Relaxed point defects in Bi2TeSe2 (R-3m)

Each is one defect in a periodic cell, named by the atoms that it adds and removes. Nearby atoms may have rearranged, and its site needn't be the most stable one. Unless it was free, the lattice is the bulk crystal's, which may come from another functional.

Ge in place of one Bi atom (Bi19GeSe20Te10, charge -1), loosely relaxed in r2SCAN+rVV10:
50
Lattice="-10.5889 3.6681 0 -4.2356 -4.8908 -9.9578 -6.3533 -6.1135 9.9578" pbc="T T T"
Te -4.241 -4.887 -9.948
Bi -8.468 -2.451 -7.835
Bi -12.698 -2.439 -7.836
Se -10.574 -3.678 -6.354
Se -6.359 -3.679 -6.352
Se -14.828 -3.67 -6.349
Se -12.689 0.031 -6.35
Se -16.952 -4.901 -3.612
Se -12.716 -4.904 -3.617
Se -8.485 -4.91 -3.618
Se -14.836 -1.235 -3.628
Se -10.594 -1.23 -3.599
Se -6.374 -1.229 -3.616
Bi -19.082 -6.131 -2.122
Bi -14.838 -6.058 -2.065
Bi -10.601 -6.115 -2.118
Bi -6.362 -6.117 -2.122
Bi -8.439 -2.467 -2.067
Bi -12.698 -2.44 -2.125
Bi -4.248 -2.442 -2.133
Bi -10.644 1.185 -2.055
Te -16.949 -7.329 0.005
Te -12.711 -7.327 0.006
Te -8.474 -7.339 0.002
Te -10.587 -3.674 0
Te -6.322 -3.684 -0.014
Te -14.826 -3.631 -0.002
Te -12.743 -0.019 -0.01
Te -8.475 -0.005 0.016
Te -4.243 -0.003 0.004
Bi -10.586 -8.551 2.136
Bi -8.401 -4.896 2.123
Bi -16.896 -4.826 2.119
Bi -12.717 -4.836 2.126
Bi -6.331 -1.296 2.122
Bi -2.15 -1.286 2.11
Ge -14.814 -1.233 2.124
Bi -10.647 -1.232 2.114
Se -4.229 -2.602 3.537
Se -12.837 -2.36 3.547
Se -14.813 -6.088 3.618
Se -10.572 -6.081 3.607
Se -6.204 -6.026 3.55
Se -8.477 -2.446 3.61
Se -8.475 -7.339 6.344
Se -6.37 -3.678 6.342
Se -14.842 -3.678 6.357
Se -10.616 -3.665 6.356
Bi -12.736 -4.871 7.84
Bi -8.507 -4.876 7.838

Ge in place of one Bi atom (Bi19GeSe20Te10, charge +1), relaxed in r2SCAN+rVV10:
50
Lattice="-10.5889 3.6681 0 -4.2356 -4.8908 -9.9578 -6.3533 -6.1135 9.9578" pbc="T T T"
Bi -8.444 -2.49 -7.834
Bi -12.673 -2.401 -7.805
Se -10.57 -3.707 -6.361
Se -12.639 0.065 -6.374
Se -6.332 -3.658 -6.318
Se -14.796 -3.622 -6.3
Se -14.834 -1.225 -3.655
Se -16.971 -4.93 -3.584
Se -12.713 -4.858 -3.621
Se -8.494 -4.909 -3.631
Se -6.329 -1.256 -3.639
Se -10.633 -1.2 -3.639
Bi -12.732 -2.428 -2.197
Bi -4.263 -2.435 -2.161
Bi -10.612 1.218 -2.178
Bi -19.089 -6.102 -2.1
Bi -10.59 -6.104 -2.124
Bi -6.373 -6.125 -2.136
Bi -14.818 -6.049 -2.053
Bi -8.441 -2.477 -2.076
Te -14.816 -3.704 -0.082
Te -6.363 -3.648 -0.111
Te -16.94 -7.331 0.011
Te -12.699 -7.318 0.03
Te -8.467 -7.344 -0.026
Te -10.573 -3.643 0.029
Te -4.231 -0.018 -0.011
Te -0.032 -0.027 0.038
Te -8.491 -0.009 0.059
Te -13.101 -0.227 0.373
Bi -16.822 -4.884 1.998
Bi -8.452 -4.795 2.005
Bi -6.369 -1.241 2.048
Bi -10.544 -8.554 2.128
Bi -12.719 -4.928 2.068
Bi -10.562 -1.161 2.148
Bi -2.051 -1.204 2.149
Ge -14.444 -0.995 2.616
Se -5.858 -5.819 3.244
Se -14.801 -6.131 3.585
Se -10.552 -6.06 3.554
Se -8.466 -2.436 3.603
Se -4.167 -2.521 3.685
Se -12.764 -2.337 3.686
Se -8.427 -7.309 6.273
Se -10.63 -3.737 6.325
Se -6.379 -3.671 6.347
Se -14.923 -3.751 6.358
Bi -12.667 -4.922 7.817
Bi -8.497 -4.895 7.8

Ge in place of one Bi atom (Bi19GeSe20Te10, atomic moments summing to 0.6 μB), loosely relaxed in r2SCAN+rVV10:
50
Lattice="-10.5889 3.6681 0 -4.2356 -4.8908 -9.9578 -6.3533 -6.1135 9.9578" pbc="T T T"
Te -4.258 -4.888 -9.931
Bi -8.468 -2.469 -7.821
Bi -12.689 -2.429 -7.802
Se -14.831 -3.652 -6.338
Se -10.576 -3.685 -6.335
Se -6.359 -3.686 -6.338
Se -12.677 0.043 -6.332
Se -16.962 -4.904 -3.6
Se -12.724 -4.906 -3.606
Se -8.481 -4.921 -3.617
Se -14.833 -1.234 -3.629
Se -10.589 -1.234 -3.596
Se -6.37 -1.22 -3.615
Bi -19.082 -6.116 -2.109
Bi -14.84 -6.059 -2.055
Bi -10.603 -6.114 -2.103
Bi -6.37 -6.122 -2.12
Bi -8.449 -2.469 -2.071
Bi -12.707 -2.439 -2.135
Bi -4.247 -2.432 -2.15
Bi -10.638 1.199 -2.066
Te -16.958 -7.319 0.024
Te -12.711 -7.317 0.025
Te -8.477 -7.334 0.015
Te -10.581 -3.663 0.016
Te -6.303 -3.683 0.002
Te -14.821 -3.611 0.025
Te -12.768 -0.024 0.012
Te -8.486 -0.009 0.035
Te -4.249 0.001 0.009
Bi -12.738 -4.868 2.119
Bi -8.439 -4.862 2.108
Bi -16.89 -4.85 2.109
Bi -6.36 -1.28 2.105
Bi -2.121 -1.263 2.089
Bi -10.641 -1.193 2.101
Bi -10.583 -8.545 2.155
Ge -14.82 -1.216 2.157
Se -6.126 -5.964 3.497
Se -4.238 -2.686 3.486
Se -12.937 -2.306 3.498
Se -14.816 -6.1 3.627
Se -10.573 -6.069 3.618
Se -8.503 -2.428 3.61
Se -8.449 -7.318 6.328
Se -10.636 -3.646 6.349
Se -14.852 -3.678 6.37
Se -6.379 -3.667 6.354
Bi -12.728 -4.868 7.834
Bi -8.505 -4.873 7.838

Ge in place of one Bi atom (Bi19GeSe20Te10, charge +1), relaxed in HSE06:
50
Lattice="-10.5889 3.6681 0 -4.2356 -4.8908 -9.9578 -6.3533 -6.1135 9.9578" pbc="T T T"
Te -4.258 -4.911 -9.918
Bi -8.44 -2.491 -7.857
Bi -12.669 -2.396 -7.832
Se -10.57 -3.707 -6.424
Se -6.332 -3.661 -6.372
Se -14.789 -3.619 -6.355
Se -12.636 0.062 -6.429
Se -8.493 -4.908 -3.571
Se -12.716 -4.848 -3.558
Se -14.828 -1.23 -3.598
Se -10.647 -1.191 -3.577
Se -6.324 -1.248 -3.58
Se -16.984 -4.922 -3.54
Bi -12.734 -2.428 -2.175
Bi -10.605 1.234 -2.169
Bi -19.09 -6.095 -2.076
Bi -10.59 -6.097 -2.099
Bi -6.378 -6.122 -2.111
Bi -4.286 -2.441 -2.135
Bi -14.834 -6.037 -2.029
Bi -8.434 -2.483 -2.049
Te -14.816 -3.695 -0.072
Te -6.357 -3.641 -0.105
Te -16.937 -7.323 0.011
Te -12.701 -7.314 0.026
Te -8.465 -7.346 -0.024
Te -10.565 -3.647 0.03
Te -4.237 -0.018 -0.012
Te -8.484 -0.012 0.065
Te -13.147 -0.25 0.37
Bi -16.81 -4.899 1.969
Bi -12.713 -4.938 2.042
Bi -8.458 -4.777 1.969
Bi -6.372 -1.237 2.021
Bi -10.54 -8.563 2.106
Bi -10.575 -1.159 2.123
Bi -2.048 -1.216 2.122
Ge -14.43 -0.997 2.596
Se -5.852 -5.816 3.147
Se -14.795 -6.133 3.527
Se -10.544 -6.06 3.485
Se -8.464 -2.434 3.538
Se -4.166 -2.53 3.64
Se -12.76 -2.339 3.652
Se -8.448 -7.32 6.348
Se -14.909 -3.754 6.421
Se -10.624 -3.76 6.383
Se -6.381 -3.662 6.414
Bi -12.656 -4.923 7.847
Bi -8.496 -4.902 7.821

Ge in place of one Bi atom (Bi19GeSe20Te10, atomic moments summing to 0.6 μB), loosely relaxed in HSE06:
50
Lattice="-10.5889 3.6681 0 -4.2356 -4.8908 -9.9578 -6.3533 -6.1135 9.9578" pbc="T T T"
Te -4.259 -4.887 -9.931
Bi -8.464 -2.473 -7.848
Bi -12.685 -2.429 -7.835
Se -14.825 -3.652 -6.403
Se -10.577 -3.686 -6.403
Se -6.359 -3.687 -6.402
Se -12.677 0.039 -6.397
Se -14.837 -1.233 -3.567
Se -16.965 -4.896 -3.534
Se -12.729 -4.9 -3.54
Se -8.481 -4.915 -3.542
Se -10.595 -1.234 -3.526
Se -6.368 -1.215 -3.548
Bi -19.082 -6.117 -2.081
Bi -10.607 -6.113 -2.077
Bi -6.374 -6.117 -2.089
Bi -12.714 -2.434 -2.109
Bi -4.26 -2.437 -2.116
Bi -14.846 -6.05 -2.022
Bi -8.447 -2.467 -2.037
Bi -10.647 1.2 -2.037
Te -16.954 -7.318 0.025
Te -12.712 -7.315 0.025
Te -8.477 -7.334 0.016
Te -10.581 -3.664 0.017
Te -6.302 -3.68 0.001
Te -14.822 -3.611 0.023
Te -12.77 -0.024 0.012
Te -8.486 -0.014 0.037
Te -4.248 -0.002 0.01
Bi -10.579 -8.549 2.127
Bi -16.883 -4.857 2.074
Bi -12.741 -4.871 2.084
Bi -8.437 -4.854 2.071
Bi -6.36 -1.284 2.071
Bi -2.109 -1.263 2.055
Ge -14.817 -1.22 2.142
Bi -10.636 -1.188 2.067
Se -6.126 -5.967 3.428
Se -4.235 -2.689 3.418
Se -12.935 -2.306 3.434
Se -10.569 -6.067 3.544
Se -8.499 -2.426 3.541
Se -14.813 -6.102 3.562
Se -8.466 -7.325 6.403
Se -14.851 -3.678 6.436
Se -10.628 -3.651 6.425
Se -6.381 -3.669 6.419
Bi -12.728 -4.862 7.861
Bi -8.503 -4.878 7.867

Ge in place of one Bi atom (Bi19GeSe20Te10, charge -1), relaxed in HSE06:
50
Lattice="-10.5889 3.6681 0 -4.2356 -4.8908 -9.9578 -6.3533 -6.1135 9.9578" pbc="T T T"
Te -4.24 -4.887 -9.946
Bi -8.462 -2.456 -7.864
Bi -12.699 -2.441 -7.864
Se -14.831 -3.671 -6.411
Se -10.575 -3.675 -6.419
Se -6.357 -3.676 -6.412
Se -12.688 0.028 -6.416
Se -12.714 -4.902 -3.557
Se -14.839 -1.231 -3.564
Se -6.376 -1.226 -3.558
Se -16.953 -4.897 -3.55
Se -8.485 -4.907 -3.547
Se -10.602 -1.23 -3.533
Bi -19.085 -6.131 -2.094
Bi -10.603 -6.115 -2.092
Bi -6.365 -6.117 -2.094
Bi -12.703 -2.44 -2.103
Bi -4.259 -2.439 -2.107
Bi -14.839 -6.053 -2.035
Bi -8.436 -2.464 -2.037
Bi -10.65 1.189 -2.027
Te -16.951 -7.332 0.006
Te -12.71 -7.329 0.004
Te -8.474 -7.337 0.004
Te -10.588 -3.673 -0.001
Te -6.326 -3.68 -0.015
Te -14.828 -3.634 -0.006
Te -12.742 -0.017 -0.014
Te -8.475 -0.007 0.015
Te -4.241 -0.004 0.003
Bi -10.582 -8.555 2.107
Bi -8.397 -4.898 2.093
Bi -16.89 -4.826 2.089
Bi -12.716 -4.839 2.098
Bi -6.326 -1.295 2.094
Bi -2.147 -1.281 2.082
Ge -14.812 -1.238 2.107
Bi -10.641 -1.232 2.086
Se -10.567 -6.084 3.538
Se -6.211 -6.031 3.494
Se -4.227 -2.595 3.477
Se -12.827 -2.364 3.488
Se -8.47 -2.449 3.544
Se -14.812 -6.089 3.555
Se -8.488 -7.341 6.41
Se -14.834 -3.674 6.417
Se -10.61 -3.671 6.424
Se -6.376 -3.678 6.404
Bi -12.736 -4.869 7.865
Bi -8.509 -4.879 7.867
